Relaxed structures from a DFT study of H at the Σ13 (510)[001] symmetric tilt grain boundary in fcc Cu

They can include metastable forms and reference structures, such as a clean host or a free molecule. Learned potentials proposed many of the starting structures, and made any amorphous part.

A periodic cell (Cu204H), relaxed in r2SCAN with the first 36 atoms held:
205
Lattice="10.727 0 0 0 9.1162 0 0 0 24.288" pbc="T T T"
Cu 2.682 0.606 0
Cu 6.257 0.606 0
Cu 9.833 0.606 0
Cu 0.894 4.289 0
Cu 4.47 4.289 0
Cu 8.045 4.289 0
Cu 2.682 6.128 0
Cu 6.257 6.128 0
Cu 9.833 6.128 0
Cu 0.894 7.963 0
Cu 4.47 7.963 0
Cu 8.045 7.963 0
Cu 2.682 2.718 1.156
Cu 6.257 2.718 1.156
Cu 9.833 2.718 1.156
Cu 0.894 0.916 1.518
Cu 4.47 0.916 1.518
Cu 8.045 0.916 1.518
Cu 2.682 8.123 1.769
Cu 6.257 8.123 1.769
Cu 9.833 8.123 1.769
Cu 0.894 6.397 1.901
Cu 4.47 6.397 1.901
Cu 8.045 6.397 1.901
Cu 0.894 6.397 22.387
Cu 4.47 6.397 22.387
Cu 8.045 6.397 22.387
Cu 2.682 8.123 22.519
Cu 6.257 8.123 22.519
Cu 9.833 8.123 22.519
Cu 0.894 0.916 22.77
Cu 4.47 0.916 22.77
Cu 8.045 0.916 22.77
Cu 2.682 2.718 23.132
Cu 6.257 2.718 23.132
Cu 9.833 2.718 23.132
Cu 2.683 4.81 2.243
Cu 6.257 4.81 2.243
Cu 9.834 4.81 2.244
Cu 0.895 3.079 2.743
Cu 4.471 3.078 2.746
Cu 8.046 3.079 2.743
Cu 2.683 1.214 3.152
Cu 6.258 1.214 3.152
Cu 9.834 1.213 3.152
Cu 0.896 8.514 3.485
Cu 4.471 8.514 3.486
Cu 8.047 8.514 3.485
Cu 2.683 6.786 3.807
Cu 6.26 6.786 3.807
Cu 9.835 6.786 3.806
Cu 0.897 5.115 4.108
Cu 4.472 5.115 4.109
Cu 8.047 5.115 4.109
Cu 2.684 3.38 4.447
Cu 6.261 3.38 4.447
Cu 9.836 3.38 4.445
Cu 0.897 1.586 4.823
Cu 4.473 1.585 4.827
Cu 8.049 1.586 4.824
Cu 2.685 8.915 5.208
Cu 6.263 8.914 5.209
Cu 9.837 8.914 5.209
Cu 0.897 7.158 5.587
Cu 4.474 7.157 5.588
Cu 8.052 7.158 5.587
Cu 2.685 5.419 5.919
Cu 6.264 5.419 5.919
Cu 9.838 5.418 5.916
Cu 0.896 3.69 6.217
Cu 4.475 3.691 6.216
Cu 8.053 3.69 6.218
Cu 2.685 1.952 6.548
Cu 6.265 1.951 6.549
Cu 9.838 1.953 6.55
Cu 0.898 0.197 6.927
Cu 4.476 0.192 6.928
Cu 8.053 0.197 6.927
Cu 2.685 7.529 7.308
Cu 6.268 7.527 7.309
Cu 9.84 7.525 7.312
Cu 0.894 5.73 7.685
Cu 4.477 5.736 7.684
Cu 8.06 5.731 7.687
Cu 2.682 3.993 8.023
Cu 6.272 3.994 8.023
Cu 9.84 3.994 8.034
Cu 0.9 2.322 8.334
Cu 4.478 2.313 8.322
Cu 8.056 2.322 8.334
Cu 2.688 0.593 8.653
Cu 6.268 0.592 8.653
Cu 9.842 0.594 8.655
Cu 0.901 7.899 8.987
Cu 4.479 7.894 8.991
Cu 8.057 7.9 8.987
Cu 2.68 6.041 9.376
Cu 6.275 6.041 9.379
Cu 9.844 6.032 9.397
Cu 4.479 4.295 9.827
Cu 0.906 4.302 9.903
Cu 8.052 4.302 9.905
Cu 2.691 2.709 10.234
Cu 6.268 2.709 10.233
Cu 9.843 2.708 10.237
Cu 0.903 0.983 10.373
Cu 4.479 0.991 10.373
Cu 8.057 0.983 10.373
Cu 2.693 8.197 10.628
Cu 6.266 8.196 10.629
Cu 9.844 8.194 10.631
Cu 0.908 6.399 10.988
Cu 4.475 6.394 10.972
Cu 8.056 6.402 10.985
Cu 9.844 1.145 12.148
Cu 2.69 1.154 12.148
Cu 6.27 1.155 12.147
Cu 0.893 2.968 12.145
Cu 4.481 2.966 12.148
Cu 8.069 2.967 12.145
Cu 6.347 4.793 12.114
Cu 9.843 4.825 12.133
H 4.492 5.069 12.139
Cu 0.906 8.51 12.149
Cu 4.48 8.512 12.149
Cu 8.054 8.51 12.149
Cu 2.614 4.798 12.16
Cu 0.901 6.401 13.305
Cu 4.485 6.392 13.32
Cu 8.052 6.398 13.302
Cu 2.694 8.194 13.667
Cu 6.268 8.198 13.668
Cu 9.843 8.193 13.666
Cu 0.903 0.983 13.922
Cu 4.48 0.991 13.922
Cu 8.056 0.985 13.922
Cu 2.691 2.712 14.056
Cu 6.269 2.713 14.056
Cu 9.843 2.711 14.052
Cu 0.906 4.303 14.386
Cu 8.054 4.303 14.387
Cu 4.48 4.295 14.464
Cu 2.682 6.038 14.911
Cu 6.279 6.04 14.918
Cu 9.841 6.032 14.896
Cu 0.901 7.899 15.306
Cu 4.479 7.894 15.302
Cu 8.057 7.899 15.306
Cu 2.688 0.593 15.638
Cu 6.268 0.595 15.639
Cu 9.841 0.595 15.637
Cu 0.899 2.324 15.958
Cu 4.477 2.315 15.97
Cu 8.055 2.324 15.958
Cu 2.683 3.993 16.269
Cu 6.272 3.992 16.269
Cu 9.841 3.994 16.257
Cu 0.895 5.731 16.604
Cu 4.477 5.736 16.607
Cu 8.06 5.731 16.607
Cu 2.686 7.528 16.98
Cu 6.268 7.53 16.982
Cu 9.841 7.525 16.977
Cu 0.898 0.199 17.364
Cu 4.476 0.193 17.363
Cu 8.053 0.199 17.364
Cu 6.265 1.95 17.743
Cu 2.685 1.95 17.743
Cu 9.839 1.953 17.742
Cu 0.896 3.689 18.075
Cu 4.474 3.691 18.075
Cu 8.053 3.689 18.075
Cu 2.685 5.42 18.369
Cu 6.265 5.42 18.369
Cu 9.839 5.418 18.372
Cu 0.897 7.159 18.702
Cu 4.474 7.159 18.702
Cu 8.052 7.159 18.703
Cu 2.685 8.913 19.081
Cu 6.262 8.913 19.082
Cu 9.837 8.913 19.081
Cu 0.896 1.585 19.468
Cu 4.472 1.585 19.465
Cu 8.049 1.586 19.468
Cu 2.683 3.38 19.842
Cu 6.26 3.38 19.842
Cu 9.835 3.38 19.845
Cu 0.896 5.117 20.18
Cu 4.471 5.116 20.179
Cu 8.047 5.116 20.18
Cu 2.684 6.785 20.482
Cu 6.26 6.785 20.482
Cu 9.835 6.785 20.483
Cu 0.896 8.514 20.805
Cu 4.471 8.514 20.804
Cu 8.047 8.514 20.805
Cu 2.683 1.213 21.137
Cu 6.258 1.213 21.137
Cu 9.834 1.212 21.137
Cu 0.895 3.079 21.544
Cu 4.47 3.079 21.542
Cu 8.046 3.079 21.544
Cu 2.682 4.81 22.047
Cu 6.256 4.81 22.047
Cu 9.832 4.81 22.046

A periodic cell (Cu204H), relaxed in r2SCAN with the first 36 atoms held:
205
Lattice="10.727 0 0 0 9.1162 0 0 0 24.288" pbc="T T T"
Cu 2.682 0.606 0
Cu 6.257 0.606 0
Cu 9.833 0.606 0
Cu 0.894 4.289 0
Cu 4.47 4.289 0
Cu 8.045 4.289 0
Cu 2.682 6.128 0
Cu 6.257 6.128 0
Cu 9.833 6.128 0
Cu 0.894 7.963 0
Cu 4.47 7.963 0
Cu 8.045 7.963 0
Cu 2.682 2.718 1.156
Cu 6.257 2.718 1.156
Cu 9.833 2.718 1.156
Cu 0.894 0.916 1.518
Cu 4.47 0.916 1.518
Cu 8.045 0.916 1.518
Cu 2.682 8.123 1.769
Cu 6.257 8.123 1.769
Cu 9.833 8.123 1.769
Cu 0.894 6.397 1.901
Cu 4.47 6.397 1.901
Cu 8.045 6.397 1.901
Cu 0.894 6.397 22.387
Cu 4.47 6.397 22.387
Cu 8.045 6.397 22.387
Cu 2.682 8.123 22.519
Cu 6.257 8.123 22.519
Cu 9.833 8.123 22.519
Cu 0.894 0.916 22.77
Cu 4.47 0.916 22.77
Cu 8.045 0.916 22.77
Cu 2.682 2.718 23.132
Cu 6.257 2.718 23.132
Cu 9.833 2.718 23.132
Cu 2.682 4.81 2.243
Cu 6.258 4.81 2.243
Cu 9.834 4.81 2.244
Cu 0.895 3.079 2.745
Cu 4.471 3.079 2.744
Cu 8.046 3.079 2.744
Cu 2.683 1.213 3.152
Cu 6.258 1.212 3.153
Cu 9.834 1.214 3.152
Cu 0.895 8.513 3.486
Cu 4.472 8.514 3.485
Cu 8.046 8.514 3.485
Cu 2.684 6.785 3.807
Cu 6.259 6.785 3.805
Cu 9.833 6.786 3.806
Cu 0.896 5.116 4.109
Cu 4.472 5.114 4.108
Cu 8.047 5.115 4.108
Cu 2.685 3.379 4.446
Cu 6.26 3.379 4.446
Cu 9.834 3.379 4.446
Cu 0.897 1.584 4.825
Cu 4.474 1.585 4.824
Cu 8.047 1.585 4.824
Cu 2.687 8.914 5.207
Cu 6.261 8.912 5.211
Cu 9.835 8.914 5.207
Cu 0.898 7.156 5.589
Cu 4.477 7.156 5.587
Cu 8.046 7.156 5.587
Cu 2.689 5.418 5.919
Cu 6.261 5.416 5.916
Cu 9.835 5.418 5.918
Cu 0.899 3.689 6.215
Cu 4.475 3.689 6.219
Cu 8.048 3.689 6.218
Cu 2.688 1.95 6.548
Cu 9.836 1.951 6.548
Cu 6.262 1.951 6.55
Cu 0.899 0.195 6.928
Cu 4.478 0.194 6.928
Cu 8.047 0.194 6.927
Cu 2.691 7.528 7.304
Cu 6.263 7.52 7.318
Cu 9.835 7.529 7.303
Cu 0.9 5.729 7.684
Cu 4.485 5.729 7.69
Cu 8.042 5.729 7.687
Cu 2.692 3.994 8.027
Cu 6.263 3.994 8.031
Cu 9.835 3.993 8.027
Cu 0.901 2.319 8.329
Cu 4.481 2.319 8.332
Cu 8.048 2.318 8.331
Cu 9.838 0.588 8.65
Cu 2.691 0.588 8.65
Cu 6.265 0.588 8.656
Cu 0.902 7.895 8.987
Cu 4.48 7.895 8.991
Cu 8.051 7.894 8.991
Cu 2.692 6.05 9.365
Cu 6.266 6.024 9.416
Cu 9.836 6.051 9.361
Cu 0.902 4.293 9.864
Cu 4.47 4.3 9.896
Cu 8.06 4.3 9.893
Cu 2.702 2.689 10.219
Cu 6.266 2.712 10.238
Cu 9.829 2.688 10.216
Cu 0.903 0.99 10.374
Cu 4.485 0.978 10.372
Cu 8.048 0.977 10.372
Cu 2.687 8.197 10.629
Cu 6.267 8.181 10.635
Cu 9.845 8.197 10.628
Cu 0.897 6.399 10.986
Cu 4.45 6.39 10.991
Cu 8.084 6.388 10.992
H 0.904 4.77 11.674
Cu 6.268 1.147 12.146
Cu 2.693 1.155 12.147
Cu 9.84 1.154 12.147
Cu 4.485 2.973 12.14
Cu 8.052 2.975 12.14
Cu 6.266 4.82 12.073
Cu 0.903 8.512 12.149
Cu 4.478 8.508 12.147
Cu 8.056 8.507 12.147
Cu 0.904 2.97 12.151
Cu 2.749 4.815 12.271
Cu 9.789 4.821 12.295
Cu 0.908 6.417 13.332
Cu 4.506 6.402 13.306
Cu 8.026 6.402 13.307
Cu 2.695 8.196 13.667
Cu 6.268 8.203 13.67
Cu 9.841 8.193 13.667
Cu 0.903 0.995 13.918
Cu 4.48 0.986 13.92
Cu 8.055 0.985 13.92
Cu 6.268 2.71 14.049
Cu 2.693 2.715 14.059
Cu 9.842 2.714 14.06
Cu 0.904 4.305 14.446
Cu 4.485 4.303 14.387
Cu 8.051 4.303 14.388
Cu 2.706 6.033 14.898
Cu 6.266 6.041 14.917
Cu 9.829 6.032 14.894
Cu 0.904 7.908 15.309
Cu 4.481 7.902 15.309
Cu 8.052 7.902 15.309
Cu 2.691 0.597 15.637
Cu 6.265 0.6 15.64
Cu 9.84 0.596 15.636
Cu 0.901 2.32 15.968
Cu 4.478 2.326 15.958
Cu 8.052 2.326 15.958
Cu 2.695 3.995 16.27
Cu 6.266 3.994 16.258
Cu 9.836 3.995 16.27
Cu 0.901 5.739 16.6
Cu 4.479 5.732 16.608
Cu 8.051 5.732 16.606
Cu 2.692 7.527 16.977
Cu 6.265 7.53 16.983
Cu 9.839 7.526 16.975
Cu 0.9 0.198 17.366
Cu 4.476 0.201 17.365
Cu 8.051 0.201 17.365
Cu 2.688 1.952 17.742
Cu 6.263 1.954 17.744
Cu 9.837 1.952 17.742
Cu 0.899 3.694 18.073
Cu 4.477 3.691 18.076
Cu 8.048 3.69 18.075
Cu 2.687 5.422 18.369
Cu 6.263 5.42 18.371
Cu 9.838 5.422 18.369
Cu 0.898 7.16 18.701
Cu 4.474 7.16 18.703
Cu 8.05 7.16 18.702
Cu 2.686 8.913 19.081
Cu 6.261 8.915 19.082
Cu 9.837 8.913 19.08
Cu 0.896 1.587 19.466
Cu 4.472 1.587 19.468
Cu 8.048 1.586 19.469
Cu 2.684 3.381 19.841
Cu 6.26 3.381 19.845
Cu 9.835 3.381 19.842
Cu 0.896 5.117 20.18
Cu 4.471 5.117 20.18
Cu 8.048 5.117 20.18
Cu 2.684 6.786 20.482
Cu 6.26 6.786 20.483
Cu 9.836 6.786 20.482
Cu 0.896 8.515 20.804
Cu 4.471 8.515 20.805
Cu 8.047 8.514 20.805
Cu 2.683 1.213 21.137
Cu 6.258 1.213 21.137
Cu 9.835 1.213 21.137
Cu 0.894 3.08 21.544
Cu 4.469 3.08 21.544
Cu 8.046 3.08 21.544
Cu 2.68 4.81 22.047
Cu 6.256 4.81 22.046
Cu 9.833 4.81 22.047

A periodic cell (Cu204H), relaxed in r2SCAN with the first 36 atoms held:
205
Lattice="10.727 0 0 0 9.1162 0 0 0 24.288" pbc="T T T"
Cu 2.682 0.606 0
Cu 6.257 0.606 0
Cu 9.833 0.606 0
Cu 0.894 4.289 0
Cu 4.47 4.289 0
Cu 8.045 4.289 0
Cu 2.682 6.128 0
Cu 6.257 6.128 0
Cu 9.833 6.128 0
Cu 0.894 7.963 0
Cu 4.47 7.963 0
Cu 8.045 7.963 0
Cu 2.682 2.718 1.156
Cu 6.257 2.718 1.156
Cu 9.833 2.718 1.156
Cu 0.894 0.916 1.518
Cu 4.47 0.916 1.518
Cu 8.045 0.916 1.518
Cu 2.682 8.123 1.769
Cu 6.257 8.123 1.769
Cu 9.833 8.123 1.769
Cu 0.894 6.397 1.901
Cu 4.47 6.397 1.901
Cu 8.045 6.397 1.901
Cu 0.894 6.397 22.387
Cu 4.47 6.397 22.387
Cu 8.045 6.397 22.387
Cu 2.682 8.123 22.519
Cu 6.257 8.123 22.519
Cu 9.833 8.123 22.519
Cu 0.894 0.916 22.77
Cu 4.47 0.916 22.77
Cu 8.045 0.916 22.77
Cu 2.682 2.718 23.132
Cu 6.257 2.718 23.132
Cu 9.833 2.718 23.132
Cu 2.683 4.811 2.242
Cu 6.258 4.81 2.243
Cu 9.833 4.811 2.242
Cu 0.896 3.08 2.744
Cu 4.471 3.08 2.743
Cu 8.046 3.08 2.743
Cu 2.684 1.213 3.151
Cu 6.258 1.213 3.153
Cu 9.834 1.214 3.151
Cu 0.897 8.515 3.484
Cu 4.472 8.515 3.485
Cu 8.046 8.515 3.484
Cu 2.684 6.787 3.805
Cu 6.258 6.787 3.806
Cu 9.834 6.786 3.805
Cu 0.897 5.117 4.107
Cu 4.472 5.116 4.108
Cu 8.047 5.116 4.109
Cu 2.686 3.381 4.445
Cu 6.259 3.381 4.447
Cu 9.835 3.382 4.443
Cu 0.898 1.587 4.82
Cu 4.473 1.588 4.824
Cu 8.047 1.587 4.822
Cu 2.687 8.915 5.208
Cu 6.26 8.913 5.212
Cu 9.837 8.916 5.204
Cu 0.9 7.159 5.583
Cu 4.474 7.158 5.589
Cu 8.048 7.159 5.585
Cu 2.688 5.42 5.916
Cu 6.26 5.421 5.917
Cu 9.837 5.42 5.916
Cu 0.898 3.69 6.214
Cu 4.474 3.694 6.221
Cu 8.05 3.691 6.215
Cu 2.687 1.955 6.546
Cu 6.262 1.953 6.55
Cu 9.84 1.953 6.543
Cu 0.901 0.2 6.921
Cu 4.475 0.198 6.925
Cu 8.05 0.198 6.923
Cu 2.688 7.526 7.312
Cu 6.262 7.52 7.318
Cu 9.84 7.532 7.299
Cu 0.903 5.73 7.676
Cu 4.474 5.737 7.697
Cu 8.05 5.733 7.683
Cu 2.686 3.996 8.025
Cu 6.266 3.999 8.019
Cu 9.84 3.992 8.026
Cu 0.905 2.325 8.331
Cu 4.476 2.322 8.328
Cu 8.055 2.32 8.327
Cu 9.844 0.599 8.645
Cu 2.688 0.598 8.651
Cu 6.265 0.59 8.653
Cu 0.901 7.902 8.977
Cu 4.475 7.907 8.985
Cu 8.057 7.902 8.979
Cu 2.666 6.032 9.396
Cu 6.276 6.029 9.408
Cu 9.848 6.047 9.355
Cu 0.891 4.303 9.895
Cu 4.475 4.308 9.872
Cu 8.068 4.3 9.888
Cu 2.689 2.718 10.242
Cu 6.273 2.696 10.206
Cu 9.846 2.702 10.233
Cu 0.906 0.987 10.372
Cu 4.477 0.991 10.376
Cu 8.059 0.982 10.373
Cu 2.681 8.197 10.622
Cu 6.272 8.184 10.628
Cu 9.846 8.211 10.617
Cu 0.86 6.403 10.982
Cu 4.451 6.409 10.969
Cu 8.111 6.403 10.976
Cu 6.315 4.848 11.838
Cu 2.634 4.843 12.03
Cu 6.271 1.136 12.137
Cu 9.848 1.144 12.148
Cu 2.695 1.151 12.149
Cu 0.903 2.977 12.147
Cu 4.456 2.988 12.119
Cu 8.08 2.972 12.136
Cu 0.905 8.507 12.148
Cu 4.477 8.503 12.141
Cu 8.06 8.501 12.149
Cu 9.844 4.82 12.218
H 5.494 3.95 13.106
Cu 0.922 6.393 13.297
Cu 4.489 6.39 13.294
Cu 8.021 6.378 13.296
Cu 2.694 8.191 13.666
Cu 6.266 8.193 13.664
Cu 9.843 8.188 13.664
Cu 0.902 0.979 13.921
Cu 4.476 0.971 13.924
Cu 8.055 0.987 13.915
Cu 2.683 2.7 14.063
Cu 6.277 2.697 14.073
Cu 9.848 2.709 14.05
Cu 0.908 4.303 14.391
Cu 8.079 4.304 14.425
Cu 4.459 4.313 14.458
Cu 2.696 6.034 14.901
Cu 9.843 6.032 14.881
Cu 6.269 6.061 14.945
Cu 0.905 7.892 15.301
Cu 4.479 7.889 15.307
Cu 8.056 7.894 15.299
Cu 2.688 0.587 15.639
Cu 6.267 0.593 15.634
Cu 9.841 0.589 15.634
Cu 0.899 2.32 15.958
Cu 4.475 2.313 15.972
Cu 8.054 2.321 15.959
Cu 2.684 3.992 16.266
Cu 6.273 3.994 16.284
Cu 9.85 3.993 16.267
Cu 0.899 5.731 16.599
Cu 4.473 5.73 16.616
Cu 8.064 5.731 16.607
Cu 2.686 7.524 16.98
Cu 6.269 7.535 16.99
Cu 9.842 7.522 16.972
Cu 0.898 0.195 17.362
Cu 4.476 0.192 17.364
Cu 8.055 0.195 17.362
Cu 2.684 1.948 17.744
Cu 6.266 1.945 17.746
Cu 9.838 1.949 17.74
Cu 0.9 3.688 18.075
Cu 4.472 3.687 18.08
Cu 8.056 3.688 18.079
Cu 2.682 5.419 18.374
Cu 6.266 5.422 18.374
Cu 9.842 5.418 18.372
Cu 0.897 7.157 18.702
Cu 4.473 7.158 18.703
Cu 8.055 7.158 18.704
Cu 2.684 8.911 19.082
Cu 6.264 8.912 19.086
Cu 9.838 8.91 19.08
Cu 0.894 1.584 19.467
Cu 4.471 1.582 19.466
Cu 8.05 1.583 19.468
Cu 2.683 3.378 19.845
Cu 6.261 3.379 19.841
Cu 9.838 3.378 19.845
Cu 0.895 5.115 20.183
Cu 4.471 5.117 20.181
Cu 8.049 5.116 20.182
Cu 2.683 6.784 20.484
Cu 6.261 6.784 20.485
Cu 9.837 6.784 20.485
Cu 0.896 8.513 20.805
Cu 4.471 8.513 20.804
Cu 8.048 8.513 20.806
Cu 2.682 1.212 21.136
Cu 6.259 1.214 21.137
Cu 9.835 1.211 21.138
Cu 0.894 3.079 21.546
Cu 4.471 3.078 21.542
Cu 8.046 3.078 21.543
Cu 2.682 4.809 22.047
Cu 6.257 4.809 22.047
Cu 9.832 4.809 22.049

A periodic cell (Cu204H), relaxed in r2SCAN with the first 36 atoms held:
205
Lattice="10.727 0 0 0 9.1162 0 0 0 24.288" pbc="T T T"
Cu 2.682 0.606 0
Cu 6.257 0.606 0
Cu 9.833 0.606 0
Cu 0.894 4.289 0
Cu 4.47 4.289 0
Cu 8.045 4.289 0
Cu 2.682 6.128 0
Cu 6.257 6.128 0
Cu 9.833 6.128 0
Cu 0.894 7.963 0
Cu 4.47 7.963 0
Cu 8.045 7.963 0
Cu 2.682 2.718 1.156
Cu 6.257 2.718 1.156
Cu 9.833 2.718 1.156
Cu 0.894 0.916 1.518
Cu 4.47 0.916 1.518
Cu 8.045 0.916 1.518
Cu 2.682 8.123 1.769
Cu 6.257 8.123 1.769
Cu 9.833 8.123 1.769
Cu 0.894 6.397 1.901
Cu 4.47 6.397 1.901
Cu 8.045 6.397 1.901
Cu 0.894 6.397 22.387
Cu 4.47 6.397 22.387
Cu 8.045 6.397 22.387
Cu 2.682 8.123 22.519
Cu 6.257 8.123 22.519
Cu 9.833 8.123 22.519
Cu 0.894 0.916 22.77
Cu 4.47 0.916 22.77
Cu 8.045 0.916 22.77
Cu 2.682 2.718 23.132
Cu 6.257 2.718 23.132
Cu 9.833 2.718 23.132
Cu 2.683 4.811 2.243
Cu 6.258 4.81 2.244
Cu 9.834 4.81 2.243
Cu 0.896 3.079 2.745
Cu 4.47 3.079 2.745
Cu 8.046 3.079 2.744
Cu 2.682 1.213 3.154
Cu 6.258 1.214 3.153
Cu 9.834 1.214 3.152
Cu 0.896 8.515 3.486
Cu 4.47 8.515 3.486
Cu 8.047 8.515 3.486
Cu 2.683 6.787 3.807
Cu 6.258 6.787 3.806
Cu 9.835 6.787 3.806
Cu 0.896 5.116 4.109
Cu 4.472 5.116 4.109
Cu 8.048 5.116 4.108
Cu 2.684 3.381 4.448
Cu 6.259 3.381 4.446
Cu 9.836 3.381 4.446
Cu 0.897 1.586 4.826
Cu 4.472 1.586 4.826
Cu 8.048 1.587 4.825
Cu 2.685 8.913 5.213
Cu 6.26 8.915 5.209
Cu 9.838 8.915 5.209
Cu 0.9 7.159 5.588
Cu 4.472 7.159 5.589
Cu 8.05 7.159 5.585
Cu 2.686 5.421 5.92
Cu 6.261 5.42 5.917
Cu 9.838 5.42 5.917
Cu 0.898 3.691 6.219
Cu 4.474 3.692 6.219
Cu 8.05 3.69 6.214
Cu 9.838 1.954 6.55
Cu 2.687 1.953 6.55
Cu 6.262 1.954 6.55
Cu 0.9 0.198 6.93
Cu 4.474 0.198 6.931
Cu 8.051 0.198 6.924
Cu 2.688 7.524 7.32
Cu 6.264 7.527 7.309
Cu 9.839 7.527 7.309
Cu 0.899 5.734 7.688
Cu 4.477 5.734 7.688
Cu 8.052 5.733 7.682
Cu 2.688 4 8.027
Cu 6.27 3.997 8.024
Cu 9.834 3.997 8.024
Cu 0.899 2.324 8.334
Cu 4.48 2.324 8.334
Cu 8.052 2.324 8.335
Cu 2.689 0.596 8.66
Cu 6.269 0.593 8.651
Cu 9.836 0.594 8.65
Cu 0.9 7.895 8.988
Cu 4.48 7.895 8.988
Cu 8.053 7.9 8.983
Cu 2.689 6.028 9.409
Cu 6.276 6.041 9.385
Cu 9.83 6.041 9.383
Cu 0.884 4.311 9.87
Cu 4.495 4.311 9.87
Cu 8.053 4.303 9.896
Cu 2.691 2.713 10.21
Cu 6.267 2.71 10.239
Cu 9.84 2.711 10.239
Cu 0.894 0.977 10.368
Cu 4.489 0.976 10.368
Cu 8.055 0.986 10.375
Cu 2.691 8.194 10.631
Cu 6.272 8.197 10.627
Cu 9.838 8.197 10.627
Cu 0.881 6.395 10.984
Cu 4.498 6.395 10.984
Cu 8.056 6.398 10.988
Cu 2.693 1.136 12.15
Cu 6.265 1.149 12.149
Cu 9.846 1.149 12.149
Cu 0.862 3.008 12.149
H 2.696 3.026 12.14
Cu 4.522 3.007 12.147
Cu 8.055 2.978 12.146
Cu 6.287 4.831 12.126
Cu 9.822 4.83 12.14
Cu 2.688 4.908 12.087
Cu 0.901 8.504 12.149
Cu 4.483 8.504 12.15
Cu 8.055 8.509 12.149
Cu 0.897 6.384 13.3
Cu 4.49 6.383 13.299
Cu 8.055 6.394 13.302
Cu 2.693 8.191 13.665
Cu 6.271 8.191 13.668
Cu 9.841 8.19 13.667
Cu 0.894 0.975 13.928
Cu 4.49 0.975 13.929
Cu 8.055 0.985 13.921
Cu 2.692 2.708 14.086
Cu 6.269 2.712 14.053
Cu 9.842 2.713 14.053
Cu 0.888 4.308 14.425
Cu 4.498 4.308 14.428
Cu 8.056 4.303 14.396
Cu 2.693 6.026 14.889
Cu 6.274 6.037 14.905
Cu 9.837 6.037 14.903
Cu 0.902 7.89 15.301
Cu 4.481 7.89 15.302
Cu 8.055 7.896 15.307
Cu 2.689 0.592 15.633
Cu 6.27 0.591 15.641
Cu 9.837 0.591 15.64
Cu 0.899 2.323 15.959
Cu 4.48 2.322 15.96
Cu 8.053 2.324 15.957
Cu 2.689 3.996 16.267
Cu 6.272 3.995 16.27
Cu 9.835 3.995 16.269
Cu 0.901 5.732 16.605
Cu 4.478 5.733 16.606
Cu 8.053 5.731 16.607
Cu 2.69 7.523 16.971
Cu 6.265 7.524 16.979
Cu 9.841 7.524 16.979
Cu 0.901 0.196 17.359
Cu 4.475 0.196 17.359
Cu 8.052 0.197 17.366
Cu 2.687 1.949 17.741
Cu 6.263 1.95 17.741
Cu 9.838 1.95 17.741
Cu 0.898 3.689 18.075
Cu 4.476 3.689 18.075
Cu 8.05 3.689 18.078
Cu 2.687 5.42 18.37
Cu 6.263 5.419 18.373
Cu 9.839 5.42 18.372
Cu 0.9 7.159 18.701
Cu 4.474 7.159 18.701
Cu 8.05 7.159 18.703
Cu 2.686 8.91 19.078
Cu 6.26 8.912 19.08
Cu 9.838 8.911 19.08
Cu 0.896 1.584 19.465
Cu 4.472 1.584 19.465
Cu 8.048 1.585 19.466
Cu 2.684 3.38 19.841
Cu 6.259 3.379 19.844
Cu 9.836 3.379 19.844
Cu 0.896 5.116 20.18
Cu 4.471 5.116 20.18
Cu 8.047 5.116 20.181
Cu 2.684 6.785 20.483
Cu 6.259 6.785 20.483
Cu 9.836 6.785 20.483
Cu 0.896 8.514 20.805
Cu 4.471 8.514 20.804
Cu 8.047 8.514 20.804
Cu 2.683 1.212 21.135
Cu 6.259 1.212 21.136
Cu 9.834 1.212 21.136
Cu 0.895 3.079 21.543
Cu 4.469 3.079 21.543
Cu 8.046 3.079 21.544
Cu 2.681 4.809 22.047
Cu 6.256 4.809 22.046
Cu 9.832 4.81 22.047
